Relaxed point defects in PbCa4O5 (I4/m)

Each is one defect in a periodic cell, named by the atoms that it adds and removes. Nearby atoms may have rearranged, and its site needn't be the most stable one. Unless it was free, the lattice is the bulk crystal's, which may come from another functional.

One interstitial Pb atom (Ca32O40Pb9, charge +2), loosely relaxed in r2SCAN:
81
Lattice="-7.7264 7.7264 0 -7.7264 -7.7264 0 -7.7264 0 9.7905" pbc="T T T"
Ca -6.141 -4.497 0.03
O -11.538 -3.906 0.021
O -3.984 -3.884 0.015
O -6.921 -2.373 0.019
Ca -12.364 -1.574 0.012
Ca -4.715 -1.497 0.013
O -10.172 -0.828 0.015
Pb -7.747 0.009 0.007
O -5.288 0.83 0.018
Ca -10.805 1.462 0.002
Ca -6.21 3.012 0.008
Pb -8.366 6.174 1.041
Pb -11.465 -3.93 2.427
O -9.182 -3.062 2.442
O -7.778 -0.003 2.416
O -15.372 0.106 2.446
O -10.788 1.446 2.449
O -13.968 3.056 2.443
O -10.733 -6.284 2.458
Ca -8.48 -5.405 2.462
Ca -6.957 -2.321 2.471
O -12.392 -1.416 2.484
O -4.789 -1.414 2.5
Ca -10.078 -0.794 2.455
Ca -13.106 0.79 2.463
Ca -5.471 0.804 2.458
Ca -8.567 2.354 2.461
O -6.329 2.934 2.494
Pb -11.599 3.84 2.488
O -9.053 4.687 2.742
Ca -14.309 -2.605 2.842
Ca -10.389 6.98 2.768
Ca -10.781 -6.171 4.935
O -11.601 -3.883 4.902
Ca -9.241 -3.082 4.89
O -6.915 -2.458 4.894
O -10.132 -0.823 4.892
Pb -15.42 -0.019 4.9
Pb -7.77 -0.014 4.855
O -13.053 0.815 4.904
O -5.259 0.829 4.897
Ca -10.815 1.543 4.9
O -16.261 2.38 4.87
O -8.591 2.42 4.917
Ca -13.918 3.057 4.9
O -11.622 3.845 4.905
Ca -13.95 -4.768 4.952
O -14.516 -2.507 5.044
Ca -12.329 -1.504 4.956
O -17.976 -0.834 4.992
Ca -9.282 4.672 4.99
Ca -12.469 6.167 4.975
Pb -11.748 -3.863 7.232
O -9.128 -3.022 7.214
Ca -8.584 2.444 7.249
Ca -13.013 -6.93 7.252
O -12.423 -1.436 7.34
Ca -10.058 -0.776 7.315
O -15.439 0.006 7.294
O -7.693 0.104 7.261
O -10.752 1.445 7.339
O -18.454 1.45 7.344
Ca -16.209 2.264 7.265
O -14.01 2.999 7.335
Ca -14.643 5.371 7.333
O -14.019 -4.721 7.367
O -16.878 -2.994 7.372
Ca -14.668 -2.288 7.365
Ca -17.794 -0.799 7.355
Ca -13.112 0.792 7.354
Pb -11.636 3.85 7.376
O -12.438 6.31 7.363
Ca -17.357 4.321 9.323
Pb -15.201 -7.166 9.438
O -16.251 -5.207 9.741
O -10.283 -0.87 9.658
O -20.733 0.914 9.734
O -14.417 5.196 9.653
Ca -16.987 -3.026 9.777
Ca -10.797 1.495 9.781
O -16.338 2.421 9.774

One interstitial Pb atom (Ca32O40Pb9, charge +1, atomic moments summing to 0.7 μB), loosely relaxed in r2SCAN:
81
Lattice="-7.7264 7.7264 0 -7.7264 -7.7264 0 -7.7264 0 9.7905" pbc="T T T"
O -6.905 -2.405 0.011
Ca -12.397 -1.553 0.015
Ca -4.719 -1.498 0.015
O -10.176 -0.847 0.007
Pb -7.736 -0.019 0.01
O -5.302 0.809 0.021
Ca -10.751 1.459 0.006
Ca -3.079 1.512 0.015
O -8.567 2.369 0.013
Ca -6.194 2.985 0.024
O -3.876 3.844 0.005
O -8.718 -5.166 0.08
Ca -6.05 -4.451 0.086
O -12.867 0.82 0.066
Pb -8.191 6.699 0.861
Ca -8.512 -5.367 2.446
Pb -11.513 -3.908 2.439
O -7.777 -0.035 2.425
O -13.989 3.083 2.44
O -10.752 -6.348 2.471
O -9.199 -3.023 2.48
Ca -6.972 -2.321 2.484
O -12.439 -1.475 2.484
O -4.796 -1.445 2.501
Ca -10.086 -0.813 2.456
Ca -13.089 0.791 2.454
Ca -5.447 0.782 2.478
O -10.76 1.423 2.482
Ca -8.551 2.282 2.486
O -6.32 2.921 2.501
Pb -11.588 3.807 2.512
O -15.314 0.264 2.603
O -9.15 4.631 2.555
Ca -14.497 -2.618 2.677
Ca -10.353 6.872 2.661
Ca -10.741 -6.196 4.876
Ca -13.914 -4.738 4.943
O -11.568 -3.881 4.894
Ca -9.259 -3.086 4.924
O -14.57 -2.506 4.942
O -6.939 -2.457 4.913
Ca -12.37 -1.545 4.911
O -17.98 -0.871 4.935
O -10.15 -0.847 4.901
Pb -15.421 -0.003 4.916
Pb -7.781 -0.035 4.885
O -13.051 0.809 4.919
O -5.232 0.826 4.897
Ca -10.826 1.509 4.912
O -16.262 2.409 4.907
O -8.616 2.449 4.898
Ca -13.939 3.047 4.893
O -11.632 3.836 4.902
Ca -9.285 4.684 4.897
Ca -12.471 6.154 4.96
Ca -12.883 -6.915 7.186
O -7.85 -0.234 7.192
Ca -8.676 2.547 7.177
O -14.043 -4.689 7.304
Pb -11.614 -3.849 7.3
O -16.877 -2.972 7.329
Ca -14.65 -2.318 7.333
O -12.436 -1.457 7.338
Ca -17.764 -0.821 7.339
O -18.416 1.41 7.325
O -10.761 1.436 7.339
Ca -16.226 2.279 7.326
O -14.002 2.989 7.339
O -9.204 -3.107 7.373
Ca -10.097 -0.82 7.36
O -15.427 -0.001 7.356
Ca -13.117 0.776 7.355
Pb -11.679 3.863 7.38
Ca -14.688 5.341 7.37
O -12.455 6.304 7.356
Pb -15.038 -6.797 9.046
O -10.325 -0.857 9.741
Ca -17.153 4.407 9.706
O -14.488 5.136 9.729
Ca -17.008 -3.018 9.787
O -19.326 3.842 9.79

O in place of one Ca atom (Ca31O41Pb8, charge +2), relaxed in r2SCAN:
80
Lattice="-7.7264 7.7264 0 -7.7264 -7.7264 0 -7.7264 0 9.7905" pbc="T T T"
Ca -9.09 -3.183 0.006
Ca -4.712 -1.675 0.018
Ca -12.347 -1.565 0
O -2.26 -0.79 -0.001
Pb -7.883 0.266 0.022
Ca -3.096 1.46 0.009
Ca -10.962 1.599 0.014
O -8.606 2.497 0.018
Ca -6.185 3.09 0.008
Ca -9.217 4.709 0.017
O -11.552 -3.889 0.129
O -6.615 -3.317 0.05
O -15.435 -0.007 2.132
O -10.75 -6.299 2.447
Ca -8.439 -5.408 2.417
Pb -11.54 -3.902 2.437
O -9.139 -3.088 2.379
Ca -6.9 -2.451 2.392
Ca -14.64 -2.333 2.447
O -12.408 -1.468 2.45
O -4.701 -1.478 2.423
Ca -10.069 -0.811 2.427
Ca -13.128 0.792 2.442
Ca -5.41 0.761 2.412
O -10.807 1.431 2.439
O -6.288 3.042 2.376
Pb -11.744 3.781 2.431
Ca -10.068 6.903 2.447
Ca -8.572 2.41 2.474
O -9.131 4.732 2.481
O -7.764 0.034 2.562
O -13.954 2.967 2.759
Ca -13.922 -4.669 4.809
O -5.307 0.808 4.828
O -11.573 3.849 4.784
Ca -10.789 -6.228 4.865
Ca -9.227 -3.072 4.872
O -14.605 -2.413 4.916
O -6.906 -2.42 4.904
Ca -12.379 -1.534 4.885
O -17.877 -0.829 4.948
O -10.14 -0.849 4.864
Pb -15.441 -0.009 4.916
Pb -7.716 -0.008 4.858
Ca -10.79 1.501 4.902
O -16.308 2.405 4.937
O -8.542 2.423 4.896
Ca -9.236 4.662 4.876
Ca -12.393 6.19 4.881
O -13.022 0.766 4.998
Ca -13.926 3.04 4.993
O -11.546 -3.862 5.203
O -13.778 -4.665 7.101
O -15.483 0.026 7.215
Pb -11.65 -3.9 7.337
O -9.264 -3.055 7.29
Ca -10.054 -0.812 7.344
O -10.744 1.425 7.326
Ca -16.291 2.384 7.327
Pb -11.544 3.827 7.342
Ca -14.644 5.391 7.34
O -12.411 6.278 7.317
Ca -13.124 -6.919 7.353
O -16.858 -3.09 7.391
Ca -14.623 -2.44 7.403
O -12.362 -1.626 7.376
Ca -17.786 -0.812 7.364
Ca -13.134 0.756 7.384
O -18.579 1.587 7.366
Ca -8.44 2.328 7.374
O -14.031 3.037 7.418
O -7.708 -0.003 7.633
O -11.371 -3.805 9.407
Pb -15.388 -7.629 9.783
O -16.364 -5.605 9.772
O -14.803 -1.877 9.782
O -17.893 -0.754 9.768
O -20.906 0.601 9.787
O -13.047 0.827 9.77
O -14.66 5.451 9.767

O in place of one Ca atom (Ca31O41Pb8, charge -2), loosely relaxed in r2SCAN:
80
Lattice="-7.7264 7.7264 0 -7.7264 -7.7264 0 -7.7264 0 9.7905" pbc="T T T"
Pb -7.624 -7.53 -0.001
O -8.771 -5.376 -0.001
O -7.131 -2.069 0.018
O -3.874 3.828 0
O -11.245 3.868 0
Pb -11.706 3.798 2.335
Ca -8.49 -5.415 2.409
O -9.137 -3.06 2.436
Ca -6.89 -2.484 2.371
Ca -14.645 -2.321 2.433
O -4.719 -1.46 2.421
Ca -10.054 -0.824 2.431
Ca -5.422 0.748 2.43
Ca -13.13 0.811 2.406
O -10.757 1.405 2.425
O -6.298 3.006 2.408
Ca -10.054 6.905 2.431
O -10.773 -6.33 2.466
Pb -11.576 -3.898 2.457
O -12.42 -1.452 2.472
O -15.447 -0.01 2.455
O -7.751 0.025 2.464
Ca -8.553 2.367 2.452
O -9.134 4.713 2.461
O -14.038 2.957 2.704
Ca -13.921 -4.686 4.826
O -5.286 0.788 4.844
Ca -10.797 -6.22 4.898
O -11.58 -3.889 4.9
Ca -9.259 -3.089 4.905
O -14.61 -2.445 4.881
O -6.886 -2.445 4.894
Ca -12.387 -1.562 4.906
O -17.887 -0.869 4.898
O -10.163 -0.866 4.885
Pb -15.436 -0.032 4.915
Pb -7.712 -0.026 4.874
O -13.015 0.792 4.932
Ca -10.799 1.508 4.886
O -16.32 2.415 4.927
O -8.597 2.413 4.855
O -11.579 3.839 4.891
Ca -9.251 4.636 4.878
Ca -12.385 6.164 4.875
Ca -13.92 3.04 4.95
O -14.033 -4.789 7.062
O -9.132 -3.015 7.319
O -10.77 1.396 7.314
Ca -16.281 2.367 7.333
Pb -11.575 3.828 7.328
O -12.419 6.273 7.305
Ca -13.131 -6.921 7.378
O -16.858 -3.057 7.351
Ca -14.606 -2.5 7.445
O -12.444 -1.449 7.353
Ca -17.778 -0.821 7.358
Ca -10.057 -0.824 7.359
O -15.478 0.035 7.353
O -7.723 -0.011 7.362
Ca -13.148 0.753 7.353
O -18.487 1.408 7.355
Ca -8.486 2.313 7.381
O -14.024 3.011 7.365
Ca -14.644 5.407 7.352
Pb -11.716 -3.928 7.454
O -13.949 -3.284 9.705
Ca -16.992 -3.149 9.788
Ca -20.094 -1.572 9.786
Ca -12.377 -1.614 9.785
O -17.885 -0.891 9.786
O -10.185 -0.835 9.789
Pb -15.541 0.19 9.787
O -20.683 0.651 9.786
O -13.077 0.821 9.786
Ca -10.845 1.465 9.786
Ca -18.586 1.554 9.786
O -16.254 2.469 9.786
Ca -13.9 3.078 9.784
Ca -16.89 4.726 9.784
O -14.559 5.284 9.785

O in place of one Ca atom (Ca31O41Pb8, charge -4), loosely relaxed in r2SCAN:
80
Lattice="-7.7264 7.7264 0 -7.7264 -7.7264 0 -7.7264 0 9.7905" pbc="T T T"
O -12.932 0.632 0.006
O -5.347 0.81 0.013
Ca -3.119 1.471 0.01
Ca -10.818 1.583 0.01
O -8.581 2.661 0.013
Ca -6.225 3.068 0.01
Ca -9.204 4.803 0.017
O -3.898 3.8 0.096
O -5.99 -3.366 1
Pb -12.024 3.817 2.177
O -15.443 -0.037 2.282
O -7.717 -0.045 2.349
Ca -8.417 -5.381 2.374
Pb -11.528 -3.912 2.433
Ca -14.629 -2.317 2.404
Ca -10.033 -0.846 2.405
Ca -13.086 0.737 2.409
Ca -5.417 0.773 2.424
O -10.723 1.297 2.408
Ca -8.616 2.421 2.371
O -6.322 2.994 2.417
Ca -10.087 6.892 2.402
O -10.736 -6.313 2.47
O -9.125 -3.066 2.456
O -12.381 -1.488 2.466
O -9.063 4.776 2.453
Ca -6.936 -2.31 2.574
O -4.668 -1.355 2.581
O -14.057 2.634 2.983
Ca -13.917 -4.666 4.804
O -14.6 -2.43 4.8
Pb -15.44 0.088 4.834
Ca -10.824 1.544 4.838
O -8.602 2.417 4.826
Ca -9.315 4.65 4.786
Ca -10.8 -6.199 4.906
O -11.572 -3.871 4.933
Ca -12.361 -1.566 4.888
O -10.138 -0.858 4.883
O -17.874 -0.834 4.917
Pb -7.745 0.032 4.869
O -5.292 0.841 4.889
Ca -12.366 6.182 4.916
Ca -9.262 -3.09 4.951
O -6.875 -2.444 4.978
O -12.97 0.728 5.026
O -16.365 2.43 5.004
O -11.597 3.858 5.035
Ca -13.896 3.037 5.066
O -14.051 -4.711 7.069
O -16.908 -3.081 7.235
Ca -14.681 -2.37 7.174
O -7.72 0.026 7.233
O -15.498 0.095 7.15
O -9.128 -2.955 7.317
O -12.43 -1.479 7.303
Ca -17.756 -0.813 7.343
O -10.767 1.422 7.311
Ca -8.492 2.338 7.345
O -12.411 6.313 7.325
Ca -13.115 -6.89 7.386
Pb -11.723 -3.895 7.444
Ca -10.083 -0.804 7.375
Ca -13.158 0.736 7.38
O -18.49 1.399 7.376
Ca -16.301 2.396 7.403
O -14.048 2.996 7.423
Pb -11.525 3.835 7.369
Ca -14.64 5.427 7.373
O -14.929 -1.881 9.271
O -16.48 -5.368 9.75
Pb -15.559 0.122 9.73
O -18.96 3.881 9.731
Pb -15.334 -7.532 9.766
Ca -16.744 -3.098 9.766
Ca -12.608 -1.715 9.788
Ca -20.057 -1.599 9.776
O -17.866 -0.949 9.78
O -10.251 -0.801 9.777
O -14.533 5.315 9.769

O in place of one Ca atom (Ca31O41Pb8, charge +1, atomic moments summing to 0.9 μB), loosely relaxed in r2SCAN:
80
Lattice="-7.7264 7.7264 0 -7.7264 -7.7264 0 -7.7264 0 9.7905" pbc="T T T"
Pb -7.66 -7.627 0.002
Ca -9.103 -3.172 0.004
Ca -4.714 -1.672 0.004
Ca -12.34 -1.572 0.001
Pb -7.869 0.265 0.01
Ca -3.1 1.467 0.005
Ca -10.942 1.594 0.001
O -8.577 2.495 0.007
Ca -6.166 3.092 0.004
Ca -9.202 4.717 0
O -11.545 -3.888 0.069
O -6.595 -3.309 0.056
O -15.437 -0.007 2.145
Ca -8.443 -5.405 2.422
Pb -11.541 -3.9 2.446
O -9.141 -3.084 2.395
Ca -6.898 -2.46 2.39
Ca -14.638 -2.324 2.444
O -4.702 -1.467 2.407
Ca -10.064 -0.808 2.429
Ca -13.129 0.793 2.439
Ca -5.409 0.767 2.409
O -10.805 1.432 2.423
O -6.297 3.046 2.38
Pb -11.734 3.797 2.402
Ca -10.068 6.902 2.441
O -10.751 -6.303 2.459
O -12.403 -1.469 2.464
Ca -8.573 2.405 2.464
O -9.128 4.73 2.479
O -7.759 0.034 2.558
O -13.966 2.962 2.753
Ca -13.916 -4.672 4.814
Pb -7.716 -0.011 4.85
O -5.307 0.794 4.816
O -11.574 3.847 4.822
Ca -10.797 -6.219 4.886
Ca -9.236 -3.075 4.906
O -14.616 -2.412 4.912
O -6.891 -2.414 4.881
Ca -12.38 -1.545 4.909
O -17.87 -0.837 4.93
O -10.143 -0.849 4.864
Pb -15.441 -0.005 4.936
Ca -10.794 1.508 4.903
O -16.309 2.408 4.942
O -8.565 2.419 4.86
Ca -9.252 4.656 4.879
Ca -12.381 6.178 4.878
O -11.562 -3.872 5.021
O -13.025 0.779 4.979
Ca -13.918 3.047 4.987
O -13.928 -4.734 7.073
O -15.488 0.031 7.226
Ca -13.123 -6.927 7.345
O -9.15 -3.007 7.308
Ca -10.061 -0.82 7.346
O -10.75 1.42 7.327
Ca -16.297 2.402 7.327
Pb -11.54 3.829 7.338
Ca -14.638 5.4 7.337
O -12.408 6.267 7.316
Pb -11.699 -3.916 7.374
O -16.857 -3.083 7.39
Ca -14.621 -2.451 7.396
O -12.41 -1.505 7.393
Ca -17.793 -0.812 7.362
Ca -13.137 0.762 7.378
O -18.539 1.465 7.379
Ca -8.446 2.325 7.365
O -14.028 3.042 7.415
O -7.706 -0.002 7.639
O -19.076 3.927 9.63
O -16.375 -5.599 9.783
O -14.814 -1.88 9.779
O -17.883 -0.785 9.784
O -9.982 -0.779 9.79
O -20.894 0.599 9.785
O -13.055 0.843 9.784
O -14.635 5.449 9.781

O in place of one Ca atom (Ca31O41Pb8, charge -3, atomic moments summing to 0.9 μB), loosely relaxed in r2SCAN:
80
Lattice="-7.7264 7.7264 0 -7.7264 -7.7264 0 -7.7264 0 9.7905" pbc="T T T"
Ca -4.77 -1.703 0.017
O -10.139 -0.908 0.001
O -12.94 0.636 0.004
O -5.345 0.817 0.013
Ca -3.116 1.467 0.002
Ca -10.829 1.577 0.002
O -8.555 2.594 0.015
Ca -6.205 3.069 0.005
O -3.869 3.824 0.002
Ca -9.181 4.778 0.009
O -6.099 -3.531 0.808
Pb -11.94 3.822 2.22
O -15.437 -0.01 2.322
Ca -8.435 -5.376 2.377
Pb -11.546 -3.898 2.434
Ca -14.635 -2.309 2.417
Ca -10.053 -0.812 2.423
O -7.741 -0.009 2.359
Ca -13.105 0.768 2.413
Ca -5.422 0.779 2.427
O -10.756 1.385 2.42
Ca -8.588 2.407 2.395
O -6.314 3.013 2.422
Ca -10.07 6.902 2.411
O -10.752 -6.313 2.47
O -9.15 -3.048 2.455
Ca -6.947 -2.341 2.454
O -12.393 -1.466 2.476
O -4.703 -1.396 2.497
O -9.095 4.753 2.461
O -14.02 2.773 2.887
Ca -13.923 -4.666 4.824
O -8.6 2.425 4.845
Ca -9.296 4.652 4.819
Ca -10.795 -6.197 4.895
O -11.579 -3.869 4.874
Ca -9.26 -3.078 4.931
O -14.611 -2.421 4.851
O -6.889 -2.427 4.935
Ca -12.371 -1.558 4.902
O -17.89 -0.841 4.912
O -10.15 -0.844 4.891
Pb -15.445 0.033 4.868
Pb -7.733 0.017 4.872
O -5.29 0.827 4.874
Ca -10.819 1.543 4.861
O -11.59 3.859 4.915
Ca -12.383 6.173 4.883
O -12.998 0.756 4.999
O -16.339 2.434 4.981
Ca -13.908 3.052 5.024
O -14.041 -4.71 7.084
O -15.478 0.014 7.215
O -7.719 0.021 7.247
O -16.898 -3.061 7.305
O -9.118 -2.972 7.316
Ca -14.668 -2.384 7.294
O -12.438 -1.474 7.347
Ca -17.78 -0.811 7.345
O -10.773 1.417 7.314
Pb -11.548 3.832 7.345
O -12.411 6.302 7.313
Ca -13.123 -6.892 7.379
Pb -11.706 -3.898 7.431
Ca -10.07 -0.808 7.377
Ca -13.148 0.746 7.376
O -18.485 1.408 7.369
Ca -8.489 2.337 7.361
Ca -16.289 2.389 7.383
O -14.041 2.999 7.405
Ca -14.637 5.432 7.364
O -14.847 -1.948 9.547
O -18.949 3.885 9.718
Pb -15.333 -7.522 9.77
O -16.496 -5.376 9.766
Ca -16.845 -3.116 9.783
Ca -20.067 -1.584 9.775
O -10.245 -0.819 9.788
Pb -15.533 0.124 9.755
O -14.535 5.3 9.779

O in place of one Pb atom (Ca32O41Pb7, charge -2), loosely relaxed in r2SCAN:
80
Lattice="-7.7264 7.7264 0 -7.7264 -7.7264 0 -7.7264 0 9.7905" pbc="T T T"
O -8.614 -5.173 0.048
Ca -6.28 -4.759 0.007
O -11.584 -3.853 0.004
O -3.896 -3.875 0.001
Ca -9.292 -3.048 0.006
Ca -4.717 -1.57 0.02
Ca -12.479 -1.452 0.011
O -12.921 0.888 0.001
Ca -2.927 1.387 0.004
Ca -10.77 1.57 0.011
Ca -6.156 3.033 0.009
Ca -9.16 4.809 0.008
O -2.612 -0.93 0.11
O -6.806 5.166 0.053
Ca -8.507 -5.459 2.377
Pb -11.584 -3.874 2.424
Ca -6.951 -2.376 2.442
Ca -14.659 -2.281 2.383
Ca -10.099 -0.79 2.436
Ca -13.185 0.785 2.367
Ca -5.349 0.788 2.433
Ca -8.524 2.376 2.428
Pb -11.593 3.871 2.43
Ca -10.017 6.925 2.411
O -10.74 -6.308 2.458
O -9.182 -3 2.467
O -12.428 -1.416 2.459
O -4.762 -1.449 2.489
O -15.454 -0.004 2.55
O -7.745 -0.009 2.482
O -10.736 1.441 2.455
O -14.026 3.021 2.453
O -6.289 2.978 2.468
O -9.136 4.706 2.463
Pb -7.728 0.004 4.766
Ca -10.782 -6.202 4.894
Ca -13.934 -4.672 4.9
O -11.585 -3.86 4.904
Ca -9.245 -3.064 4.899
O -14.61 -2.446 4.894
O -6.9 -2.436 4.876
Ca -12.392 -1.533 4.891
O -17.898 -0.856 4.904
O -10.157 -0.835 4.881
Pb -15.446 -0.002 4.868
O -13.021 0.838 4.889
O -5.268 0.849 4.885
Ca -10.793 1.53 4.898
O -16.29 2.435 4.89
O -8.573 2.425 4.869
Ca -13.931 3.075 4.91
O -11.598 3.859 4.9
Ca -9.257 4.643 4.91
Ca -12.406 6.199 4.914
O -7.62 0.041 7.131
O -16.894 -3.021 7.337
O -9.159 -3.029 7.333
Ca -14.675 -2.364 7.349
O -12.455 -1.445 7.333
Ca -17.792 -0.797 7.349
O -18.452 1.432 7.329
O -10.762 1.416 7.333
O -14.019 3.008 7.34
Ca -13.085 -6.91 7.418
O -14.044 -4.719 7.354
Pb -11.586 -3.854 7.374
Ca -10.061 -0.807 7.423
O -15.459 -0.009 7.437
Ca -13.116 0.786 7.355
Ca -16.239 2.355 7.357
Pb -11.599 3.857 7.38
O -12.443 6.314 7.363
Ca -8.513 2.224 7.494
Ca -14.701 5.501 7.506
O -8.171 -0.174 8.535
O -14.651 -2.45 9.788
O -17.899 -0.817 9.788
Pb -15.464 0.002 9.784
O -12.992 0.82 9.788
O -16.284 2.468 9.785

O in place of one Pb atom (Ca32O41Pb7, charge -4), loosely relaxed in r2SCAN:
80
Lattice="-7.7264 7.7264 0 -7.7264 -7.7264 0 -7.7264 0 9.7905" pbc="T T T"
O -8.577 -5.23 0.015
O -6.98 -2.47 0.008
Ca -12.45 -1.437 0.013
Ca -10.768 1.633 0.022
O -8.549 2.504 0.005
Ca -6.137 3.063 0.004
Ca -9.206 5.058 0.038
O -6.777 5.196 0.105
O -2.953 -1.201 0.8
O -7.773 0.002 2.213
Ca -8.483 -5.471 2.368
Pb -11.55 -3.954 2.367
O -9.21 -3.042 2.441
Ca -14.635 -2.267 2.385
Ca -10.076 -0.773 2.401
Ca -5.273 0.737 2.379
Ca -13.156 0.831 2.351
O -10.726 1.456 2.439
Ca -8.509 2.393 2.41
Pb -11.587 4.074 2.39
O -10.668 -6.32 2.544
Ca -7.008 -2.349 2.45
O -12.415 -1.393 2.454
O -15.405 0.024 2.464
O -6.262 2.945 2.459
O -14.02 3.054 2.454
O -9.069 4.699 2.601
O -4.956 -1.494 2.711
Ca -9.92 6.927 2.713
O -11.572 -3.865 4.811
Ca -12.389 -1.562 4.813
O -10.179 -0.85 4.774
Pb -7.62 0.044 4.758
Ca -10.8 1.572 4.834
O -11.609 3.865 4.828
Ca -10.753 -6.181 4.923
Ca -13.909 -4.675 4.879
Ca -9.233 -3.084 4.865
O -14.572 -2.452 4.915
O -6.96 -2.435 4.905
Pb -15.366 0.043 4.891
O -13.031 0.83 4.882
O -5.214 0.881 4.86
O -16.243 2.429 4.891
O -8.57 2.438 4.883
Ca -13.912 3.118 4.925
O -17.947 -0.871 5.026
Ca -9.253 4.633 4.961
Ca -12.469 6.19 5.009
O -7.387 0.262 6.915
Ca -10.115 -0.847 7.09
O -9.198 -3.093 7.215
O -14.027 -4.648 7.346
Ca -14.672 -2.358 7.332
O -12.429 -1.453 7.333
O -15.412 -0.018 7.257
O -10.755 1.37 7.253
O -18.392 1.464 7.345
Ca -13.043 -6.851 7.389
Pb -11.569 -3.852 7.356
O -16.876 -3.009 7.353
Ca -17.774 -0.784 7.367
Ca -13.068 0.784 7.379
Ca -8.493 2.177 7.413
Ca -16.194 2.416 7.376
O -13.949 2.928 7.367
Pb -11.641 3.858 7.415
O -12.442 6.34 7.418
Ca -14.92 5.865 7.7
O -8.89 -0.701 8.789
O -11.714 -3.896 9.696
O -19.344 -3.682 9.735
Pb -15.488 0.059 9.744
Ca -10.254 0.843 9.747
Ca -13.996 -4.755 9.776
Ca -17.026 -3.091 9.764
Ca -12.56 -1.6 9.78
O -17.865 -0.786 9.788
O -12.938 0.791 9.767
O -20.632 0.901 9.782

O in place of one Pb atom (Ca32O41Pb7, charge -3, atomic moments summing to 0.9 μB), loosely relaxed in r2SCAN:
80
Lattice="-7.7264 7.7264 0 -7.7264 -7.7264 0 -7.7264 0 9.7905" pbc="T T T"
O -8.592 -5.165 0.033
O -6.967 -2.446 0.008
Ca -4.801 -1.594 0.014
Ca -12.446 -1.455 0.005
O -10.14 -0.787 0.004
Ca -10.775 1.602 0.007
O -6.759 5.169 0.049
O -2.787 -1.064 0.388
O -7.743 0.002 2.29
Ca -8.499 -5.464 2.372
Pb -11.563 -3.902 2.394
Ca -14.637 -2.266 2.376
Ca -10.068 -0.77 2.435
Ca -13.169 0.803 2.36
Ca -5.346 0.772 2.407
Ca -8.506 2.378 2.412
Pb -11.586 3.917 2.408
O -10.715 -6.322 2.473
O -9.188 -3.002 2.469
Ca -6.974 -2.343 2.452
O -12.408 -1.403 2.459
O -15.424 0.011 2.51
O -10.726 1.455 2.453
O -14.019 3.042 2.458
O -6.272 2.975 2.459
O -9.095 4.7 2.503
Ca -9.996 6.905 2.522
O -4.823 -1.47 2.56
Pb -7.674 0.031 4.816
Ca -10.777 -6.188 4.893
Ca -13.915 -4.669 4.885
O -11.583 -3.866 4.863
Ca -9.244 -3.073 4.887
O -14.592 -2.451 4.905
O -6.91 -2.44 4.914
Ca -12.391 -1.544 4.863
O -17.916 -0.856 4.938
O -10.175 -0.844 4.868
Pb -15.412 0.016 4.874
O -13.02 0.837 4.888
O -5.26 0.854 4.88
Ca -10.791 1.546 4.875
O -16.274 2.437 4.892
O -8.559 2.428 4.895
Ca -13.916 3.087 4.919
O -11.595 3.855 4.864
Ca -9.247 4.638 4.921
Ca -12.417 6.184 4.936
O -7.51 0.1 7.03
O -14.03 -4.688 7.343
O -16.897 -2.999 7.337
O -9.158 -3.047 7.293
Ca -14.683 -2.359 7.345
O -12.451 -1.449 7.334
Ca -17.781 -0.779 7.347
Ca -10.076 -0.83 7.264
O -15.446 -0.011 7.326
O -10.768 1.398 7.293
O -18.431 1.455 7.328
O -13.991 2.983 7.35
Ca -13.096 -6.905 7.401
Pb -11.59 -3.859 7.372
Ca -13.104 0.784 7.37
Ca -16.22 2.379 7.368
Pb -11.589 3.849 7.393
O -12.419 6.311 7.367
Ca -8.491 2.162 7.467
Ca -14.739 5.614 7.526
O -8.766 -0.42 8.965
Ca -14.001 -4.754 9.788
O -11.708 -3.9 9.754
O -19.309 -3.771 9.764
Ca -17.016 -3.054 9.781
Pb -15.48 0.038 9.765
O -12.944 0.82 9.783
O -20.638 0.885 9.789
Ca -10.489 1.18 9.763
O -16.286 2.512 9.789
Ca -13.853 3.04 9.788
Ca -16.835 4.951 9.776
